Relaxed structures: Fm-3m TmN(100) on I-42d AgInTe2(001)

4 cells of TmN(100) on 1 of AgInTe2(001), with [01-1] along [100]; the film is strained by −3.8% and −3.8% in the plane and +1.4% along its normal. The learned potential PET-MAD placed the film on the substrate, for up to three pairs of terminations. DFT then relaxed up to 6 Å on each side of the interface, with the rest of the substrate held and the rest of the film rigid, and the same atoms of each slab alone.

The interface (7 Ag, 7 In, 40 N, 14 Te and 40 Tm atoms), relaxed in r2SCAN+rVV10:
108
Lattice="6.4964 0 0 0 6.4964 0 0 0 60.48" pbc="T T F"
Te 4.595 5.431 6.767
Ag 4.149 3.596 8.631
In 5.988 6.089 8.928
Te 1.646 4.731 10.072
Te 4.761 1.645 10.39
Ag 3.062 6.338 11.829
In 0.046 3.262 11.86
Te 1.624 1.596 13.424
Te 4.872 4.9 13.424
Ag 0 0 15.011
In 3.248 3.248 15.011
Te 4.9 1.624 16.597
Te 1.596 4.872 16.597
In 3.248 0 18.183
Ag 0 3.248 18.183
Te 1.624 1.652 19.77
Te 4.872 4.845 19.77
In 0 0 21.356
Ag 3.248 3.248 21.356
Te 4.845 1.624 22.942
Te 1.652 4.872 22.942
In 6.466 3.312 24.518
Ag 3.117 0.118 24.649
Te 4.626 4.652 26.165
Te 1.567 1.785 26.288
Ag 6.29 6.486 27.232
In 4.228 2.05 27.685
Te 2.164 5.277 28.955
Tm 0.529 0.483 31.031
Tm 3.835 0.481 30.994
Tm 0.529 3.671 31.043
Tm 3.834 3.671 31.048
N 2.178 5.327 31.128
N 2.185 2.071 31.154
N 5.438 2.081 31.15
N 5.427 5.326 31.151
N 0.562 0.447 33.428
N 3.803 0.448 33.443
Tm 2.184 2.072 33.44
N 0.563 3.705 33.438
N 3.802 3.704 33.431
Tm 5.429 5.327 33.438
Tm 5.429 2.072 33.468
Tm 2.183 5.326 33.464
Tm 0.559 0.452 35.874
Tm 3.807 0.452 35.874
N 2.183 2.076 35.874
N 5.431 2.076 35.874
Tm 0.559 3.7 35.874
Tm 3.807 3.7 35.874
N 2.183 5.324 35.874
N 5.431 5.324 35.874
N 0.559 0.452 38.296
N 3.807 0.452 38.296
Tm 2.183 2.076 38.296
Tm 5.431 2.076 38.296
N 0.559 3.7 38.296
N 3.807 3.7 38.296
Tm 2.183 5.324 38.296
Tm 5.431 5.324 38.296
Tm 0.559 0.452 40.717
Tm 3.807 0.452 40.717
N 2.183 2.076 40.717
N 5.431 2.076 40.717
Tm 0.559 3.7 40.717
Tm 3.807 3.7 40.717
N 2.183 5.324 40.717
N 5.431 5.324 40.717
N 0.559 0.452 43.139
N 3.807 0.452 43.139
Tm 2.183 2.076 43.139
Tm 5.431 2.076 43.139
N 0.559 3.7 43.139
N 3.807 3.7 43.139
Tm 2.183 5.324 43.139
Tm 5.431 5.324 43.139
Tm 0.559 0.452 45.56
Tm 3.807 0.452 45.56
N 2.183 2.076 45.56
N 5.431 2.076 45.56
Tm 0.559 3.7 45.56
Tm 3.807 3.7 45.56
N 2.183 5.324 45.56
N 5.431 5.324 45.56
N 0.559 0.452 47.982
N 3.807 0.452 47.982
Tm 2.183 2.076 47.982
Tm 5.431 2.076 47.982
N 0.559 3.7 47.982
N 3.807 3.7 47.982
Tm 2.183 5.324 47.982
Tm 5.431 5.324 47.982
Tm 0.559 0.45 50.509
Tm 3.807 0.45 50.509
N 2.182 2.077 50.519
N 5.43 2.077 50.519
Tm 0.559 3.698 50.509
Tm 3.807 3.698 50.509
N 2.182 5.325 50.519
N 5.43 5.325 50.519
N 0.558 0.45 52.909
N 3.806 0.45 52.909
N 0.558 3.698 52.909
N 3.806 3.698 52.909
Tm 2.183 2.073 52.997
Tm 5.431 2.073 52.997
Tm 2.183 5.322 52.997
Tm 5.431 5.322 52.997

The strained slab of Fm-3m TmN(100) alone (40 N and 40 Tm atoms), relaxed in r2SCAN+rVV10:
80
Lattice="6.4964 0 0 0 6.4964 0 0 0 35.84" pbc="T T F"
Tm 0.518 0.475 7.053
Tm 3.766 0.475 7.053
N 2.142 2.099 7.104
N 5.39 2.099 7.104
Tm 0.518 3.723 7.053
Tm 3.766 3.723 7.053
N 2.142 5.348 7.104
N 5.39 5.348 7.104
N 0.518 0.475 9.418
N 3.766 0.475 9.418
Tm 2.142 2.099 9.434
Tm 5.39 2.099 9.435
N 0.518 3.724 9.418
N 3.766 3.724 9.418
Tm 2.142 5.347 9.434
Tm 5.39 5.348 9.434
Tm 0.518 0.475 11.866
Tm 3.766 0.475 11.866
N 2.142 2.099 11.866
N 5.39 2.099 11.866
Tm 0.518 3.724 11.866
Tm 3.766 3.724 11.866
N 2.142 5.348 11.866
N 5.39 5.348 11.866
N 0.518 0.475 14.287
N 3.766 0.475 14.287
Tm 2.142 2.099 14.287
Tm 5.39 2.099 14.287
N 0.518 3.724 14.287
N 3.766 3.724 14.287
Tm 2.142 5.348 14.287
Tm 5.39 5.348 14.287
Tm 0.518 0.475 16.709
Tm 3.766 0.475 16.709
N 2.142 2.099 16.709
N 5.39 2.099 16.709
Tm 0.518 3.724 16.709
Tm 3.766 3.724 16.709
N 2.142 5.348 16.709
N 5.39 5.348 16.709
N 0.518 0.475 19.131
N 3.766 0.475 19.131
Tm 2.142 2.099 19.131
Tm 5.39 2.099 19.131
N 0.518 3.724 19.131
N 3.766 3.724 19.131
Tm 2.142 5.348 19.131
Tm 5.39 5.348 19.131
Tm 0.518 0.475 21.552
Tm 3.766 0.475 21.552
N 2.142 2.099 21.552
N 5.39 2.099 21.552
Tm 0.518 3.724 21.552
Tm 3.766 3.724 21.552
N 2.142 5.348 21.552
N 5.39 5.348 21.552
N 0.518 0.475 23.974
N 3.766 0.475 23.974
Tm 2.142 2.099 23.974
Tm 5.39 2.099 23.974
N 0.518 3.724 23.974
N 3.766 3.724 23.974
Tm 2.142 5.348 23.974
Tm 5.39 5.348 23.974
Tm 0.518 0.474 26.501
Tm 3.766 0.474 26.501
N 2.141 2.101 26.51
N 5.389 2.101 26.51
Tm 0.518 3.722 26.501
Tm 3.766 3.722 26.501
N 2.141 5.349 26.51
N 5.389 5.349 26.51
N 0.516 0.474 28.901
N 3.765 0.474 28.901
N 0.516 3.722 28.901
N 3.765 3.722 28.901
Tm 2.142 2.097 28.989
Tm 5.39 2.097 28.989
Tm 2.142 5.346 28.989
Tm 5.39 5.346 28.989
